Relaxed structures: P63/mmc MgMoN2(10-10) on Pnma CaSnO3(010)

2 cells of MgMoN2(10-10) on 2 of CaSnO3(010), with [1-210] along [100]; the film is strained by +4.9% and −2.2% in the plane and +0.0% along its normal. The learned potential PET-MAD placed the film on the substrate, for up to three pairs of terminations. DFT then relaxed up to 6 Å on each side of the interface, with the rest of the substrate held and the rest of the film rigid, and the same atoms of each slab alone.

The interface (20 Ca, 36 Mg, 36 Mo, 72 N, 60 O and 20 Sn atoms), relaxed in r2SCAN+rVV10:
244
Lattice="0 5.6828 0 -11.0202 0 0 0 0 56" pbc="T T F"
O -7.794 2.615 6.8
O -2.284 2.615 6.8
O -5.982 5.455 6.802
O -0.472 5.455 6.802
Ca -8.137 0.353 6.99
Ca -2.627 0.353 6.99
Ca -5.636 3.196 6.99
Ca -0.126 3.196 6.99
O -9.982 1.751 8.366
O -4.472 1.751 8.366
O -9.302 4.591 8.367
O -3.792 4.591 8.367
Sn -11.002 0.011 8.758
Sn -5.492 0.011 8.758
Sn -8.282 2.852 8.757
Sn -2.772 2.852 8.757
O -7.216 1.102 9.179
O -1.706 1.102 9.179
O -6.557 3.944 9.179
O -1.047 3.944 9.179
O -10.449 0.222 10.732
O -4.939 0.222 10.732
Ca -5.581 2.531 10.746
Ca -0.071 2.531 10.746
O -8.836 3.063 10.732
O -3.326 3.063 10.732
Ca -8.195 5.372 10.746
Ca -2.684 5.372 10.746
O -7.179 1.141 12.275
O -1.668 1.141 12.275
O -6.597 3.982 12.275
O -1.087 3.982 12.275
Sn -5.51 0 12.7
Sn 0 0 12.7
Sn -8.265 2.841 12.7
Sn -2.755 2.841 12.7
O -9.934 1.7 13.126
O -4.423 1.7 13.126
O -9.352 4.542 13.126
O -3.842 4.542 13.126
Ca -8.342 0.306 14.672
Ca -2.832 0.306 14.672
O -7.695 2.624 14.672
O -2.185 2.624 14.672
Ca -10.943 3.147 14.672
Ca -5.433 3.147 14.672
O -6.08 5.465 14.672
O -0.57 5.465 14.672
O -9.934 1.7 16.218
O -4.423 1.7 16.218
O -9.352 4.542 16.218
O -3.842 4.542 16.218
Sn -5.51 0 16.643
Sn 0 0 16.643
Sn -8.265 2.841 16.643
Sn -2.755 2.841 16.643
O -7.179 1.141 17.069
O -1.668 1.141 17.069
O -6.597 3.982 17.069
O -1.087 3.982 17.069
O -10.45 0.218 18.614
O -4.94 0.218 18.614
Ca -5.588 2.535 18.614
Ca -0.077 2.535 18.614
O -8.835 3.059 18.614
O -3.325 3.059 18.614
Ca -8.188 5.377 18.614
Ca -2.678 5.377 18.614
O -1.648 1.143 20.137
O -7.183 1.166 20.103
O -1.111 4.032 20.057
O -6.625 3.99 20.16
Sn -5.57 0.021 20.564
Sn -8.269 2.817 20.636
Sn -2.689 2.856 20.553
Sn -11.014 5.668 20.604
O -4.392 1.688 20.892
O -3.89 4.507 20.944
O -9.39 4.481 21.125
O -9.9 1.652 21.158
Ca -2.934 0.343 22.288
Ca -5.368 3.198 22.34
O -2.06 2.572 22.533
O -0.696 5.405 22.519
O -7.5 2.585 22.581
O -6.137 5.455 22.576
Ca -8.437 0.231 22.727
Ca -10.749 3.165 22.853
O -4.373 1.698 23.706
O -3.827 4.573 23.972
O -9.293 1.597 24.304
O -9.21 4.289 24.266
Sn -2.84 2.892 24.402
Sn -5.394 0.12 24.474
Sn -0.788 0.281 24.537
Sn -7.751 2.896 24.646
O -1.131 3.98 24.844
O -6.355 4.234 25.325
O -6.573 1.391 25.428
O -2.489 1.27 25.501
Mo -10.019 1.317 26.179
Mo -10.103 4.23 26.175
N -8.63 2.824 26.735
N -8.759 5.604 26.89
N -0.22 2.76 27.031
N -0.267 5.621 27.079
Mg -7.051 1.357 27.44
Mg -1.893 1.362 27.45
Mg -6.958 4.225 27.372
Mg -1.675 4.184 27.738
N -5.745 2.782 28.469
N -3.061 2.785 28.503
N -5.75 5.626 28.453
N -3.064 5.61 28.511
Mo -9.896 2.774 28.597
Mo -9.928 5.617 28.63
Mo -4.418 1.358 29.238
Mo -4.411 4.198 29.238
N -8.582 1.357 29.383
N -8.599 4.196 29.397
N -0.203 4.182 29.443
N -0.17 1.368 29.454
Mg -7.131 2.783 30.096
Mg -7.135 5.615 30.094
Mg -1.661 2.757 30.156
Mg -1.663 5.635 30.153
N -5.694 1.356 30.989
N -3.099 1.357 30.996
N -5.694 4.199 30.989
N -3.099 4.197 30.998
Mo -9.884 1.358 31.072
Mo -9.897 4.194 31.072
Mo -4.395 2.777 31.831
Mo -4.393 5.618 31.831
N -8.567 2.779 31.89
N -0.2 2.773 31.895
N -8.569 5.615 31.888
N -0.201 5.619 31.892
Mg -7.143 1.356 32.699
Mg -1.633 1.355 32.7
Mg -7.143 4.197 32.699
Mg -1.633 4.197 32.7
Mo -9.898 2.776 33.54
N -5.715 2.772 33.538
N -3.062 2.782 33.539
Mo -9.898 5.618 33.54
N -5.715 5.613 33.538
N -3.062 5.623 33.539
N -8.571 1.361 34.375
Mo -4.388 1.358 34.374
N -0.205 1.353 34.377
N -8.571 4.202 34.375
Mo -4.388 4.199 34.374
N -0.205 4.194 34.377
Mg -7.143 2.776 35.215
Mg -1.633 2.776 35.216
Mg -7.143 5.618 35.215
Mg -1.633 5.617 35.216
Mo -9.898 1.356 36.056
N -5.715 1.351 36.054
N -3.062 1.361 36.056
Mo -9.898 4.197 36.056
N -5.715 4.192 36.054
N -3.062 4.203 36.056
N -8.571 2.782 36.892
Mo -4.388 2.778 36.89
N -0.205 2.774 36.893
N -8.571 5.623 36.892
Mo -4.388 5.62 36.89
N -0.205 5.615 36.893
Mg -7.143 1.356 37.731
Mg -1.633 1.355 37.732
Mg -7.143 4.197 37.731
Mg -1.633 4.197 37.732
Mo -9.898 2.776 38.573
N -5.715 2.772 38.571
N -3.062 2.782 38.572
Mo -9.898 5.618 38.573
N -5.715 5.613 38.571
N -3.062 5.623 38.572
N -8.571 1.361 39.408
Mo -4.388 1.358 39.407
N -0.205 1.353 39.41
N -8.571 4.202 39.408
Mo -4.388 4.199 39.407
N -0.205 4.194 39.41
Mg -7.143 2.776 40.248
Mg -1.633 2.776 40.248
Mg -7.143 5.618 40.248
Mg -1.633 5.617 40.248
Mo -9.898 1.356 41.089
N -5.715 1.351 41.087
N -3.062 1.361 41.088
Mo -9.898 4.197 41.089
N -5.715 4.192 41.087
N -3.062 4.203 41.088
N -8.571 2.782 41.924
Mo -4.388 2.778 41.923
N -0.205 2.774 41.926
N -8.571 5.623 41.924
Mo -4.388 5.62 41.923
N -0.205 5.615 41.926
Mg -7.143 1.356 42.764
Mg -1.633 1.355 42.765
Mg -7.143 4.197 42.764
Mg -1.633 4.197 42.765
Mo -9.898 2.776 43.605
N -5.715 2.772 43.603
N -3.062 2.782 43.604
Mo -9.898 5.618 43.605
N -5.715 5.613 43.603
N -3.062 5.623 43.604
N -8.6 1.357 44.432
Mo -4.387 1.357 44.41
N -0.174 1.358 44.432
N -8.6 4.199 44.432
Mo -4.387 4.198 44.41
N -0.174 4.2 44.432
Mg -7.176 2.778 45.281
Mg -1.596 2.779 45.284
Mg -7.176 5.619 45.281
Mg -1.596 5.62 45.284
N -5.7 1.356 46.066
N -3.073 1.357 46.066
N -5.7 4.197 46.066
N -3.073 4.198 46.066
Mo -9.897 1.354 46.203
Mo -9.897 4.196 46.203
Mo -4.385 2.778 46.872
Mo -4.385 5.619 46.872
N -8.545 2.774 46.958
N -0.23 2.778 46.959
N -8.545 5.615 46.958
N -0.23 5.619 46.959
Mg -7.174 1.358 47.78
Mg -1.599 1.359 47.786
Mg -7.174 4.199 47.78
Mg -1.599 4.201 47.786
N -5.713 2.778 48.586
N -3.058 2.778 48.59
N -5.713 5.619 48.586
N -3.058 5.619 48.59
Mo -4.386 1.359 49.235
Mo -4.386 4.2 49.235

The strained slab of P63/mmc MgMoN2(10-10) alone (36 Mg, 36 Mo and 72 N atoms), relaxed in r2SCAN+rVV10:
144
Lattice="0 5.6828 0 -11.0202 0 0 0 0 36" pbc="T T F"
Mo -9.897 1.349 6.427
Mo -9.897 4.19 6.427
N -8.585 2.77 7.13
N -0.189 2.769 7.13
N -8.585 5.611 7.13
N -0.189 5.611 7.13
Mg -7.132 1.349 7.933
Mg -1.642 1.349 7.934
Mg -7.132 4.19 7.933
Mg -1.642 4.19 7.934
Mo -9.897 2.769 8.83
N -5.752 2.77 8.758
N -3.022 2.77 8.758
Mo -9.897 5.611 8.83
N -5.752 5.611 8.758
N -3.022 5.611 8.758
Mo -4.387 1.349 9.505
Mo -4.387 4.19 9.505
N -8.589 1.349 9.647
N -0.185 1.349 9.647
N -8.589 4.19 9.647
N -0.185 4.19 9.647
Mg -7.112 2.769 10.435
Mg -1.662 2.769 10.435
Mg -7.112 5.611 10.435
Mg -1.662 5.611 10.435
Mo -9.897 1.349 11.313
N -5.688 1.349 11.259
N -3.086 1.349 11.259
Mo -9.897 4.19 11.313
N -5.688 4.19 11.259
N -3.086 4.191 11.259
N -8.571 2.77 12.136
Mo -4.387 2.77 12.1
N -0.204 2.769 12.136
N -8.571 5.611 12.136
Mo -4.387 5.611 12.1
N -0.204 5.611 12.136
Mg -7.142 1.349 12.96
Mg -1.632 1.348 12.961
Mg -7.142 4.19 12.96
Mg -1.632 4.19 12.961
Mo -9.898 2.769 13.801
N -5.714 2.765 13.799
N -3.061 2.775 13.801
Mo -9.898 5.611 13.801
N -5.714 5.606 13.799
N -3.061 5.616 13.801
N -0.204 1.346 14.638
N -8.571 1.354 14.637
Mo -4.387 1.351 14.635
N -8.571 4.196 14.637
Mo -4.387 4.192 14.635
N -0.204 4.187 14.638
Mg -7.142 2.769 15.476
Mg -1.632 2.769 15.477
Mg -7.142 5.611 15.476
Mg -1.632 5.61 15.477
Mo -9.898 1.349 16.318
N -5.714 1.344 16.316
N -3.061 1.354 16.317
Mo -9.898 4.19 16.318
N -5.714 4.185 16.316
N -3.061 4.196 16.317
N -8.571 2.775 17.153
Mo -4.387 2.771 17.152
N -0.204 2.767 17.155
N -8.571 5.616 17.153
Mo -4.387 5.613 17.152
N -0.204 5.608 17.155
Mg -7.142 1.349 17.993
Mg -1.632 1.348 17.993
Mg -7.142 4.19 17.993
Mg -1.632 4.19 17.993
Mo -9.898 2.769 18.834
N -5.714 2.765 18.832
N -3.061 2.775 18.833
Mo -9.898 5.611 18.834
N -5.714 5.606 18.832
N -3.061 5.616 18.833
N -0.204 1.346 19.671
N -8.571 1.354 19.669
Mo -4.387 1.351 19.668
N -8.571 4.196 19.669
Mo -4.387 4.192 19.668
N -0.204 4.187 19.671
Mg -7.142 2.769 20.509
Mg -1.632 2.769 20.51
Mg -7.142 5.611 20.509
Mg -1.632 5.61 20.51
N -5.714 1.344 21.348
N -3.061 1.354 21.349
N -5.714 4.185 21.348
N -3.061 4.196 21.349
Mo -9.898 1.349 21.35
Mo -9.898 4.19 21.35
N -8.571 2.775 22.185
Mo -4.387 2.771 22.184
N -0.204 2.767 22.187
N -8.571 5.616 22.185
Mo -4.387 5.613 22.184
N -0.204 5.608 22.187
Mg -7.142 1.349 23.025
Mg -1.632 1.348 23.026
Mg -7.142 4.19 23.025
Mg -1.632 4.19 23.026
Mo -9.898 2.769 23.866
N -5.714 2.765 23.864
N -3.061 2.775 23.866
Mo -9.898 5.611 23.866
N -5.714 5.606 23.864
N -3.061 5.616 23.866
Mo -4.386 1.35 24.672
N -8.599 1.35 24.693
N -0.174 1.351 24.694
N -8.599 4.192 24.693
Mo -4.386 4.191 24.672
N -0.174 4.193 24.694
Mg -7.175 2.771 25.543
Mg -1.596 2.772 25.546
Mg -7.175 5.612 25.543
Mg -1.596 5.613 25.546
N -5.7 1.349 26.327
N -3.072 1.35 26.327
N -5.7 4.19 26.327
N -3.072 4.191 26.327
Mo -9.896 1.347 26.464
Mo -9.896 4.189 26.464
Mo -4.384 2.771 27.133
Mo -4.384 5.612 27.133
N -8.544 2.767 27.219
N -0.23 2.771 27.22
N -8.544 5.609 27.219
N -0.23 5.612 27.22
Mg -7.173 1.351 28.041
Mg -1.598 1.352 28.048
Mg -7.173 4.192 28.041
Mg -1.598 4.194 28.048
N -5.712 2.771 28.847
N -5.712 5.612 28.847
N -3.057 2.771 28.851
N -3.057 5.612 28.851
Mo -4.386 1.352 29.496
Mo -4.386 4.193 29.496

The interface (20 Ca, 36 Mg, 36 Mo, 72 N, 60 O and 20 Sn atoms), relaxed in r2SCAN+rVV10:
244
Lattice="0 5.6828 0 -11.0202 0 0 0 0 57.6" pbc="T T F"
O -7.252 1.106 7.267
O -1.742 1.106 7.267
O -6.525 3.949 7.266
O -1.015 3.949 7.266
Sn -5.601 0.029 7.678
Sn -0.091 0.029 7.678
Sn -8.173 2.871 7.677
Sn -2.663 2.871 7.677
O -9.847 1.613 8.015
O -4.337 1.613 8.015
O -9.438 4.454 8.016
O -3.928 4.454 8.016
Ca -8.367 0.288 9.549
Ca -2.856 0.288 9.549
Ca -10.919 3.129 9.549
Ca -5.409 3.129 9.549
O -7.688 2.624 9.631
O -2.178 2.624 9.631
O -6.087 5.465 9.632
O -0.577 5.465 9.632
O -9.93 1.69 11.135
O -4.42 1.69 11.135
O -9.357 4.531 11.136
O -3.847 4.531 11.136
Sn -8.265 2.835 11.589
Sn -2.755 2.835 11.589
Sn -5.51 5.676 11.59
Sn 0 5.676 11.59
O -7.179 1.141 12.013
O -1.668 1.141 12.013
O -6.597 3.982 12.013
O -1.087 3.982 12.013
O -10.45 0.218 13.559
O -4.94 0.218 13.559
Ca -5.588 2.535 13.559
Ca -0.077 2.535 13.559
O -8.835 3.059 13.559
O -3.325 3.059 13.559
Ca -8.188 5.377 13.559
Ca -2.678 5.377 13.559
O -7.179 1.141 15.105
O -1.668 1.141 15.105
O -6.597 3.982 15.105
O -1.087 3.982 15.105
Sn -5.51 0 15.53
Sn 0 0 15.53
Sn -8.265 2.841 15.53
Sn -2.755 2.841 15.53
O -9.934 1.7 15.956
O -4.423 1.7 15.956
O -9.352 4.542 15.956
O -3.842 4.542 15.956
Ca -8.342 0.306 17.502
Ca -2.832 0.306 17.502
O -7.695 2.624 17.502
O -2.185 2.624 17.502
Ca -10.943 3.147 17.502
Ca -5.433 3.147 17.502
O -6.08 5.465 17.502
O -0.57 5.465 17.502
O -9.934 1.7 19.048
O -4.423 1.7 19.048
O -9.352 4.542 19.048
O -3.842 4.542 19.048
Sn -5.51 0 19.473
Sn 0 0 19.473
Sn -8.265 2.841 19.473
Sn -2.755 2.841 19.473
O -7.179 1.141 19.898
O -1.668 1.141 19.898
O -6.597 3.982 19.898
O -1.087 3.982 19.898
Ca -5.601 2.507 21.382
Ca -0.053 2.549 21.411
Ca -8.174 5.349 21.383
Ca -2.702 5.391 21.412
O -10.432 0.234 21.456
O -4.938 0.216 21.454
O -8.837 3.058 21.454
O -3.342 3.075 21.457
O -7.215 1.11 22.907
O -6.555 3.948 22.913
O -1.689 1.106 23.024
O -1.065 3.948 23.025
Sn -8.193 2.837 23.427
Sn -2.784 2.84 23.396
Sn -10.99 5.681 23.395
Sn -5.582 5.68 23.426
O -4.45 1.647 23.886
O -9.92 1.748 23.914
O -9.321 4.49 23.885
O -3.855 4.589 23.915
Ca -2.566 0.386 25.244
Ca -0.187 3.228 25.244
Ca -8.678 0.405 25.343
Ca -5.112 3.246 25.33
O -7.468 2.396 25.354
O -2.378 2.668 25.385
O -6.312 5.242 25.354
O -0.371 5.511 25.385
Mo -6.933 2.207 27.286
Mo -6.837 5.05 27.285
N -8.249 0.754 27.953
N -5.569 0.804 27.999
N -8.199 3.646 27.999
N -5.524 3.597 27.954
Mg -4.115 2.195 28.836
Mg -9.655 5.036 28.837
Mg -9.625 2.192 28.869
Mg -4.145 5.034 28.869
N -2.742 0.77 29.628
N -0.012 0.775 29.641
N -2.738 3.616 29.64
N -0.008 3.611 29.628
Mo -6.896 0.773 29.709
Mo -6.875 3.614 29.709
Mo -1.374 2.193 30.385
Mo -1.376 5.035 30.385
N -8.206 2.194 30.526
N -5.568 2.192 30.524
N -8.203 5.033 30.524
N -5.565 5.036 30.526
Mg -9.669 0.771 31.327
Mg -4.105 0.775 31.323
Mg -9.666 3.616 31.324
Mg -4.102 3.612 31.326
N -2.676 2.193 32.137
N -0.074 2.195 32.138
N -2.676 5.036 32.138
N -0.074 5.034 32.138
Mo -6.886 2.194 32.189
Mo -6.885 5.035 32.189
N -8.213 0.773 33.014
N -5.558 0.774 33.013
Mo -1.375 0.773 32.979
N -8.213 3.615 33.014
N -5.558 3.614 33.013
Mo -1.376 3.615 32.979
Mg -9.64 2.193 33.84
Mg -4.13 2.194 33.839
Mg -9.64 5.035 33.84
Mg -4.13 5.035 33.839
Mo -6.885 0.773 34.68
N -2.702 0.768 34.678
N -0.049 0.779 34.679
Mo -6.885 3.614 34.68
N -2.702 3.61 34.678
N -0.049 3.62 34.679
N -8.213 2.191 35.517
N -5.559 2.199 35.515
Mo -1.375 2.196 35.514
N -8.213 5.032 35.517
N -5.559 5.04 35.515
Mo -1.375 5.037 35.514
Mg -9.64 0.773 36.356
Mg -4.13 0.773 36.355
Mg -9.64 3.614 36.356
Mg -4.13 3.615 36.355
Mo -6.885 2.194 37.196
N -2.702 2.189 37.194
N -0.049 2.199 37.195
Mo -6.885 5.035 37.196
N -2.702 5.03 37.194
N -0.049 5.041 37.195
N -8.213 0.77 38.033
N -5.559 0.778 38.031
Mo -1.375 0.775 38.03
N -8.213 3.612 38.033
N -5.559 3.62 38.031
Mo -1.375 3.616 38.03
Mg -9.64 2.193 38.872
Mg -4.13 2.194 38.871
Mg -9.64 5.035 38.872
Mg -4.13 5.035 38.871
Mo -6.885 0.773 39.712
N -2.702 0.768 39.71
N -0.049 0.779 39.712
Mo -6.885 3.614 39.712
N -2.702 3.61 39.71
N -0.049 3.62 39.712
N -8.213 2.191 40.549
N -5.559 2.199 40.548
Mo -1.375 2.196 40.546
N -8.213 5.032 40.549
N -5.559 5.04 40.548
Mo -1.375 5.037 40.546
Mg -9.64 0.773 41.388
Mg -4.13 0.773 41.387
Mg -9.64 3.614 41.388
Mg -4.13 3.615 41.387
Mo -6.885 2.194 42.229
N -2.702 2.189 42.227
N -0.049 2.199 42.228
Mo -6.885 5.035 42.229
N -2.702 5.03 42.227
N -0.049 5.041 42.228
N -8.213 0.77 43.066
N -5.559 0.778 43.064
Mo -1.375 0.775 43.063
N -8.213 3.612 43.066
N -5.559 3.62 43.064
Mo -1.375 3.616 43.063
Mg -9.64 2.193 43.905
Mg -4.13 2.194 43.904
Mg -9.64 5.035 43.905
Mg -4.13 5.035 43.904
Mo -6.885 0.773 44.745
N -2.702 0.768 44.743
N -0.049 0.779 44.744
Mo -6.885 3.614 44.745
N -2.702 3.61 44.743
N -0.049 3.62 44.744
N -8.182 2.196 45.572
N -5.587 2.196 45.572
Mo -1.374 2.195 45.55
N -8.182 5.038 45.572
N -5.587 5.037 45.572
Mo -1.374 5.036 45.55
Mg -9.604 0.776 46.424
Mg -4.163 0.774 46.421
Mg -9.604 3.617 46.424
Mg -4.163 3.616 46.421
N -2.688 2.194 47.206
N -0.06 2.195 47.206
N -2.688 5.035 47.206
N -0.06 5.036 47.206
Mo -6.884 2.192 47.343
Mo -6.884 5.034 47.343
Mo -1.372 0.774 48.011
Mo -1.372 3.616 48.011
N -8.238 0.775 48.098
N -5.532 0.771 48.098
N -8.238 3.616 48.098
N -5.532 3.612 48.098
Mg -9.606 2.197 48.926
Mg -4.161 2.196 48.92
Mg -9.606 5.039 48.926
Mg -4.161 5.037 48.92
N -2.7 0.775 49.726
N -0.045 0.774 49.73
N -2.7 3.616 49.726
N -0.045 3.616 49.73
Mo -1.373 2.197 50.374
Mo -1.373 5.038 50.374
